Relaxed structures: P-6m2 NbN(10-10) on Fm-3m Li2S(110)

8 cells of NbN(10-10) on 3 of Li2S(110), with [0001] along [001]; the film is strained by +1.8% and −1.5% in the plane and −0.1% along its normal. The learned potential PET-MAD placed the film on the substrate, for up to three pairs of terminations. DFT then relaxed up to 6 Å on each side of the interface, with the rest of the substrate held and the rest of the film rigid, and the same atoms of each slab alone.

The interface (54 Li, 40 N, 40 Nb and 27 S atoms), relaxed in r2SCAN+rVV10:
161
Lattice="0 5.6598 0 -12.0062 0 0 0 0 43.2" pbc="T T F"
S -12.002 0 7.172
S -8 0 7.172
S -3.998 0 7.172
Li -10.003 1.264 7.242
Li -6.001 1.264 7.242
Li -1.999 1.264 7.242
Li -10.003 4.395 7.236
Li -6.001 4.395 7.236
Li -1.998 4.395 7.236
Li -8.004 1.399 9.144
Li -4.002 1.399 9.144
Li 0 1.399 9.144
S -10.004 2.831 9.102
S -6.002 2.831 9.102
S -2 2.831 9.102
Li -8.004 4.262 9.145
Li -4.002 4.262 9.145
Li 0 4.262 9.145
S -12.005 0 11.15
S -8.003 0 11.15
S -4.001 0 11.15
Li -10.005 1.413 11.133
Li -6.003 1.413 11.133
Li -2.001 1.413 11.133
Li -10.003 4.248 11.132
Li -6.001 4.248 11.132
Li -1.999 4.248 11.132
Li -8.004 1.415 13.124
Li -4.002 1.415 13.124
Li 0 1.415 13.124
S -10.005 2.83 13.124
S -6.003 2.83 13.124
S -2.001 2.83 13.124
Li -8.004 4.245 13.124
Li -4.002 4.245 13.124
Li 0 4.245 13.124
S -8.004 0 15.125
S -4.002 0 15.125
S 0 0 15.125
Li -10.005 1.415 15.125
Li -6.003 1.415 15.125
Li -2.001 1.415 15.125
Li -10.005 4.245 15.125
Li -6.003 4.245 15.125
Li -2.001 4.245 15.125
Li -8.004 1.415 17.126
Li -4.002 1.415 17.126
Li 0 1.415 17.126
S -10.005 2.83 17.126
S -6.003 2.83 17.126
S -2.001 2.83 17.126
Li -8.004 4.245 17.126
Li -4.002 4.245 17.126
Li 0 4.245 17.126
S -12.004 0 19.103
S -8.008 0.001 19.103
S -4.003 0.001 19.086
Li -10.006 1.41 19.137
Li -6.002 1.409 19.113
Li -2.004 1.409 19.113
Li -10.006 4.251 19.137
Li -6.002 4.252 19.113
Li -2.003 4.252 19.113
Li -4.003 1.44 21.042
Li -4.003 4.223 21.042
Li -7.954 1.45 21.086
Li -0.055 1.447 21.084
S -5.972 2.832 21.122
S -2.034 2.831 21.122
Li -7.952 4.215 21.085
Li -0.053 4.213 21.085
S -10.007 2.831 21.189
S -7.859 0.003 22.922
S -4.002 0.002 22.93
S -0.151 0 22.922
Li -10.019 1.334 23.109
Li -5.9 1.366 23.114
Li -2.105 1.366 23.113
Li -10.001 4.33 23.108
Li -5.9 4.299 23.114
Li -2.106 4.297 23.113
N -5.553 1.467 25.207
N -2.443 1.468 25.206
N -5.553 4.2 25.207
N -2.443 4.2 25.206
N -11.435 1.441 25.362
N -8.563 1.44 25.367
N -11.436 4.228 25.365
N -8.564 4.227 25.366
Nb -3.998 0.004 25.691
Nb -7.019 0.004 25.79
Nb -0.975 0.004 25.787
Nb -3.998 2.834 25.847
Nb -7.015 2.834 25.925
Nb -0.98 2.834 25.923
Nb -10 0.004 25.978
Nb -10 2.834 26.014
N -6.983 1.414 27.625
N -3.997 1.414 27.564
N -1.011 1.414 27.623
N -6.983 4.254 27.625
N -3.997 4.254 27.564
N -1.011 4.254 27.623
N -10.001 1.415 27.716
N -10.001 4.253 27.716
Nb -5.484 0.004 28.433
Nb -2.51 0.004 28.433
Nb -11.521 0.004 28.489
Nb -8.48 0.004 28.49
Nb -11.52 2.834 28.506
Nb -8.481 2.834 28.506
Nb -5.484 2.834 28.456
Nb -2.51 2.834 28.456
N -11.5 1.419 30.182
N -8.499 1.419 30.182
N -5.497 1.419 30.182
N -2.495 1.419 30.182
N -11.5 4.249 30.182
N -8.499 4.249 30.182
N -5.497 4.249 30.182
N -2.495 4.249 30.182
Nb -10.003 0.004 31.027
Nb -7.001 0.004 31.027
Nb -4 0.004 31.027
Nb -0.998 0.004 31.027
Nb -10.003 2.834 31.027
Nb -7.001 2.834 31.027
Nb -4 2.834 31.027
Nb -0.998 2.834 31.027
N -10.004 1.419 32.734
N -7.003 1.419 32.734
N -4.001 1.419 32.734
N -1 1.419 32.734
N -10.004 4.249 32.734
N -7.003 4.249 32.734
N -4.001 4.249 32.734
N -1 4.249 32.734
Nb -11.505 0.005 33.587
Nb -8.503 0.005 33.587
Nb -5.502 0.005 33.587
Nb -2.5 0.005 33.587
Nb -11.505 2.835 33.587
Nb -8.503 2.835 33.587
Nb -5.502 2.835 33.587
Nb -2.5 2.835 33.587
N -11.504 1.419 35.279
N -8.503 1.419 35.279
N -5.501 1.419 35.279
N -2.499 1.419 35.279
N -11.504 4.249 35.279
N -8.503 4.249 35.279
N -5.501 4.249 35.279
N -2.499 4.249 35.279
Nb -10.003 0.008 36.104
Nb -7.002 0.008 36.104
Nb -4 0.008 36.104
Nb -0.999 0.008 36.104
Nb -10.003 2.838 36.104
Nb -7.002 2.838 36.104
Nb -4 2.838 36.104
Nb -0.999 2.838 36.104

The strained slab of P-6m2 NbN(10-10) alone (40 N and 40 Nb atoms), relaxed in r2SCAN+rVV10:
80
Lattice="0 5.6598 0 -12.0062 0 0 0 0 24" pbc="T T F"
N -11.501 1.42 6.607
N -8.499 1.42 6.607
N -5.497 1.42 6.607
N -2.496 1.42 6.607
N -11.501 4.25 6.607
N -8.499 4.25 6.607
N -5.497 4.25 6.607
N -2.496 4.25 6.607
Nb -10 0.005 7.197
Nb -6.998 0.005 7.197
Nb -3.997 0.005 7.197
Nb -0.995 0.005 7.197
Nb -10 2.835 7.197
Nb -6.998 2.835 7.197
Nb -3.997 2.835 7.197
Nb -0.995 2.835 7.197
N -10 1.42 8.958
N -6.998 1.42 8.958
N -3.997 1.42 8.958
N -0.995 1.42 8.958
N -10 4.25 8.958
N -6.998 4.25 8.958
N -3.997 4.25 8.958
N -0.995 4.25 8.958
Nb -11.5 0.005 9.796
Nb -8.499 0.005 9.796
Nb -5.497 0.005 9.796
Nb -2.496 0.005 9.796
Nb -11.5 2.835 9.796
Nb -8.499 2.835 9.796
Nb -5.497 2.835 9.796
Nb -2.496 2.835 9.796
N -11.499 1.42 11.507
N -8.498 1.42 11.507
N -5.496 1.42 11.507
N -2.495 1.42 11.507
N -11.499 4.25 11.507
N -8.498 4.25 11.507
N -5.496 4.25 11.507
N -2.495 4.25 11.507
Nb -10.002 0.005 12.352
Nb -7.001 0.005 12.352
Nb -3.999 0.005 12.352
Nb -0.997 0.005 12.352
Nb -10.002 2.835 12.352
Nb -7.001 2.835 12.352
Nb -3.999 2.835 12.352
Nb -0.997 2.835 12.352
N -10.003 1.421 14.059
N -7.002 1.421 14.059
N -4 1.421 14.059
N -0.999 1.421 14.059
N -10.003 4.251 14.059
N -7.002 4.251 14.059
N -4 4.251 14.059
N -0.999 4.251 14.059
Nb -11.504 0.006 14.912
Nb -8.503 0.006 14.912
Nb -5.501 0.006 14.912
Nb -2.499 0.006 14.912
Nb -11.504 2.836 14.912
Nb -8.503 2.836 14.912
Nb -5.501 2.836 14.912
Nb -2.499 2.836 14.912
N -11.503 1.42 16.604
N -8.502 1.42 16.604
N -5.5 1.42 16.604
N -2.499 1.42 16.604
N -11.503 4.25 16.604
N -8.502 4.25 16.604
N -5.5 4.25 16.604
N -2.499 4.25 16.604
Nb -10.003 0.009 17.429
Nb -7.001 0.009 17.429
Nb -3.999 0.009 17.429
Nb -0.998 0.009 17.429
Nb -10.003 2.839 17.429
Nb -7.001 2.839 17.429
Nb -3.999 2.839 17.429
Nb -0.998 2.839 17.429
